Relaxed surfaces of NbMnSi (P-62m)

Miller indices refer to the conventional cell with roughly a = 6.4 Å, c = 3.5 Å. A slab's termination, or an adsorbate's site, needn't be the most stable one. Unless it was free, the lattice is the bulk crystal's, which may come from another functional.

A (11-21) slab (30 Mn, 30 Nb and 30 Si atoms), relaxed in r2SCAN with the first 30 atoms held:
90
Lattice="9.6028 0 0 0 11.2531 0 0 0 25.5637" pbc="T T F"
Nb 6.598 2.303 10.781
Nb 1.797 3.324 10.781
Nb 1.797 7.929 10.781
Nb 6.598 8.95 10.781
Si 9.198 1.875 10.998
Si 4.397 3.751 10.998
Si 4.397 7.502 10.998
Si 9.198 9.378 10.998
Si 3.075 0 12.174
Mn 5.482 0 12.18
Mn 0.681 5.627 12.18
Si 7.877 5.627 12.174
Nb 8.268 0 12.6
Nb 3.467 5.627 12.6
Mn 1.242 1.414 12.792
Mn 6.043 4.212 12.792
Mn 6.043 7.041 12.792
Mn 1.242 9.839 12.792
Nb 3.992 2.303 13.173
Nb 8.794 3.324 13.173
Nb 8.794 7.929 13.173
Nb 3.992 8.95 13.173
Si 6.592 1.875 13.39
Si 1.791 3.751 13.39
Si 1.791 7.502 13.39
Si 6.592 9.378 13.39
Si 0.469 0 14.566
Mn 2.876 0 14.572
Si 5.271 5.627 14.566
Mn 7.677 5.627 14.572
Si 8.245 0 7.221
Si 3.444 5.627 7.221
Mn 1.03 0 7.38
Mn 5.832 5.627 7.38
Mn 6.333 1.407 7.902
Mn 1.532 4.22 7.902
Mn 1.532 7.034 7.902
Mn 6.333 9.846 7.902
Nb 3.839 0 8.074
Nb 8.641 5.627 8.074
Si 2.177 1.925 8.455
Nb 9.161 2.221 8.456
Nb 4.359 3.406 8.456
Si 6.978 3.702 8.455
Si 6.978 7.551 8.455
Nb 4.359 7.847 8.456
Nb 9.161 9.033 8.456
Si 2.177 9.328 8.455
Mn 8.13 0 9.703
Mn 3.329 5.627 9.703
Si 5.73 0 9.818
Si 0.929 5.627 9.818
Nb 1.294 0 10.201
Nb 6.095 5.627 10.201
Mn 3.837 1.422 10.361
Mn 8.638 4.205 10.361
Mn 8.638 7.048 10.361
Mn 3.837 9.832 10.361
Nb 5.701 0 15.02
Nb 0.899 5.627 15.02
Mn 8.225 1.394 15.226
Mn 3.423 4.232 15.226
Mn 3.423 7.021 15.226
Mn 8.225 9.859 15.226
Nb 1.369 2.298 15.547
Nb 6.171 3.328 15.547
Nb 6.171 7.925 15.547
Nb 1.369 8.955 15.547
Si 3.988 1.863 15.719
Si 8.789 3.764 15.719
Si 8.789 7.489 15.719
Si 3.988 9.39 15.719
Mn 0.315 0 17.025
Mn 5.116 5.627 17.025
Si 7.513 0 17.134
Si 2.712 5.627 17.134
Nb 3.035 0 17.308
Nb 7.836 5.627 17.308
Mn 5.582 1.382 17.612
Mn 0.781 4.244 17.612
Mn 0.781 7.009 17.612
Mn 5.582 9.871 17.612
Nb 8.365 2.398 17.798
Nb 3.564 3.229 17.798
Nb 3.564 8.024 17.798
Nb 8.365 8.855 17.798
Si 1.348 1.889 18.222
Si 6.149 3.738 18.222
Si 6.149 7.515 18.222
Si 1.348 9.365 18.222

A (20-21) slab (30 Mn, 30 Nb and 30 Si atoms, net moment 0.8 μB), relaxed in r2SCAN with the first 28 atoms held:
90
Lattice="9.6028 0 0 -4.3906 12.2277 0 0 0 25.7863" pbc="T T F"
Si 1.791 0.642 11.056
Nb 3.467 2.677 11.063
Si -0.404 6.756 11.056
Nb 1.272 8.791 11.063
Mn 6.043 3.904 11.793
Mn 3.848 10.017 11.793
Si 1.791 4.094 12.524
Nb -0.809 4.572 12.491
Si -0.404 10.208 12.524
Nb -3.004 10.686 12.491
Mn 3.437 0.365 12.887
Si 5.271 1.908 12.872
Mn 7.677 1.906 12.878
Nb 3.992 5.512 12.891
Mn 1.242 6.479 12.887
Si 3.075 8.022 12.872
Mn 5.482 8.019 12.878
Nb 1.797 11.626 12.891
Nb 0.861 1.741 13.265
Si 6.592 5.82 13.258
Nb -1.334 7.855 13.265
Si 4.397 11.934 13.258
Mn 3.437 2.968 13.994
Mn 1.242 9.082 13.994
Si -0.815 3.158 14.725
Nb 6.188 3.636 14.692
Si -3.011 9.272 14.725
Nb 3.992 9.75 14.692
Mn 1.466 5.79 7.479
Si 6.976 6.017 8.052
Si 4.79 12.042 8.075
Nb 6.62 0.319 8.266
Si 0.895 3.606 8.294
Nb 4.402 6.435 8.252
Si -1.346 10.021 8.336
Mn 3.277 3.872 8.431
Mn 6.363 8.384 8.383
Mn 8.546 2.153 8.454
Mn 1.041 9.996 8.488
Nb 1.789 1.207 8.605
Nb -0.466 7.519 8.621
Si 4.391 1.653 8.729
Si 2.182 7.79 8.696
Nb 6.066 3.696 8.964
Nb 3.837 9.793 8.999
Mn -0.9 4.888 9.382
Mn -3.186 10.972 9.544
Nb 1.788 5.511 10.292
Nb -0.412 11.652 10.256
Si 4.386 5.015 10.378
Si 2.193 11.148 10.389
Mn 6.072 1.333 10.625
Mn 0.705 2.86 10.614
Mn 3.835 7.413 10.634
Mn -1.496 8.984 10.61
Nb 8.814 0.347 10.73
Si 7.91 2.909 10.667
Nb 6.61 6.445 10.718
Si 5.697 8.959 10.674
Si 2.66 0.98 15.076
Mn 5.078 0.965 15.085
Nb 1.364 4.575 15.069
Mn -1.387 5.54 15.145
Si 0.446 7.106 15.097
Mn 2.876 7.083 15.089
Nb -0.837 10.672 15.064
Mn -3.582 11.66 15.126
Si 4.001 4.879 15.388
Si 1.804 11.002 15.402
Nb 7.85 0.845 15.509
Nb 5.651 6.935 15.479
Mn 0.835 2.045 16.29
Mn -1.422 8.123 16.36
Nb 3.572 2.767 16.793
Nb 1.326 8.908 16.803
Si 6.152 2.268 17.028
Si 3.896 8.428 17.024
Nb -1.182 3.642 17.161
Nb -3.466 9.877 17.167
Mn 2.445 0.06 17.348
Mn 5.57 4.658 17.333
Mn 3.345 10.806 17.329
Si -0.019 0.082 17.388
Si -2.105 6.046 17.431
Mn 0.334 6.168 17.395
Nb 0.697 12.135 17.402
Nb 3.102 5.968 17.482
Si 1.425 3.961 17.703
Si -0.857 10.069 17.719
Mn 5.582 7.216 18.315

A (10-11) slab (24 Mn, 24 Nb and 24 Si atoms), relaxed in r2SCAN with the first 28 atoms held:
72
Lattice="7.3943 0 0 1.6923 11.674 0 0 0 26.5046" pbc="T T F"
Si 4.018 1.962 11.128
Si 1.167 7.799 11.128
Nb 1.488 1.38 11.627
Si 7.691 3.773 11.614
Nb 6.031 7.217 11.627
Si 4.84 9.61 11.614
Si 4.018 5.577 12.126
Si 8.561 11.414 12.126
Mn 6.156 2.096 12.373
Mn 3.305 7.933 12.373
Nb 1.488 5.82 12.853
Nb 6.031 11.657 12.853
Mn 6.156 4.823 13.126
Mn 3.305 10.66 13.126
Nb 3.656 3.286 13.379
Nb 8.2 9.123 13.379
Mn 0.884 3.152 13.864
Mn 5.427 8.989 13.864
Si 2.326 1.135 14.122
Si 6.869 6.972 14.122
Nb 7.19 0.554 14.621
Si 5.999 2.946 14.609
Nb 4.339 6.391 14.621
Si 3.148 8.783 14.609
Si 2.326 4.751 15.12
Si 6.869 10.588 15.12
Mn 4.464 1.27 15.368
Mn 1.613 7.107 15.368
Nb 7.058 4.901 7.703
Nb 4.207 10.738 7.703
Mn 4.326 4.769 7.941
Mn 8.87 10.606 7.941
Si 5.702 2.763 8.099
Si 2.851 8.6 8.099
Si 2.051 4.589 8.486
Si 6.594 10.426 8.486
Nb 3.224 2.222 8.748
Nb 7.767 8.059 8.748
Si 1.122 0.662 9.064
Si 5.665 6.499 9.064
Mn 0.429 2.951 9.352
Mn 4.973 8.788 9.352
Nb 5.995 0.806 9.864
Nb 3.144 6.643 9.864
Mn 7.838 5.622 10.068
Mn 4.987 11.459 10.068
Nb 5.373 4.136 10.422
Nb 2.522 9.973 10.422
Mn 2.574 3.98 10.814
Mn 7.117 9.817 10.814
Nb 7.186 4.982 15.836
Nb 4.335 10.819 15.836
Mn 4.47 3.982 16.146
Mn 1.619 9.819 16.146
Nb 2.005 2.473 16.362
Nb 6.548 8.31 16.362
Mn 6.602 2.337 16.872
Mn 3.751 8.174 16.872
Si 0.619 0.38 17.148
Si 5.162 6.217 17.148
Nb 2.654 5.522 17.523
Nb 7.197 11.359 17.523
Si 4.39 2.077 17.734
Si 1.539 7.914 17.734
Si 0.616 3.907 18.152
Si 5.159 9.744 18.152
Mn 2.791 0.423 18.317
Mn 7.335 6.26 18.317
Nb 5.478 4.219 18.63
Nb 2.627 10.056 18.63
Mn 2.835 3.313 19.122
Mn 7.378 9.15 19.122

A (11-20) slab (12 Mn, 12 Nb and 12 Si atoms, net moment 6.5 μB), relaxed in r2SCAN with the first 13 atoms held:
36
Lattice="3.5374 0 0 0 11.2531 0 0 0 26.9367" pbc="T T F"
Si 1.769 0 11.421
Si 0 3.751 11.449
Si 0 7.502 11.449
Nb 1.769 5.627 12.001
Nb 1.769 2.303 12.777
Nb 1.769 8.95 12.777
Mn 0 0 13.053
Mn 0 4.212 13.883
Mn 0 7.041 13.883
Si 0 1.875 14.695
Si 1.769 5.627 14.668
Si 0 9.378 14.695
Nb 1.769 0 15.247
Mn 0 4.149 7.356
Mn 0 7.105 7.356
Si 1.769 5.627 8.111
Si 0 1.843 8.219
Si 0 9.41 8.219
Nb 1.769 0 8.791
Nb 1.769 3.344 9.537
Nb 1.769 7.909 9.537
Mn 0 5.627 9.786
Mn 0 1.419 10.649
Mn 0 9.834 10.649
Nb 1.769 3.316 15.985
Nb 1.769 7.937 15.985
Mn 0 5.627 16.328
Mn 0 1.416 17.15
Mn 0 9.837 17.15
Si 1.769 0 17.93
Si 0 3.742 17.963
Si 0 7.511 17.963
Nb 1.769 5.627 18.244
Nb 1.769 2.307 19.077
Nb 1.769 8.946 19.077
Mn 0 0 19.714
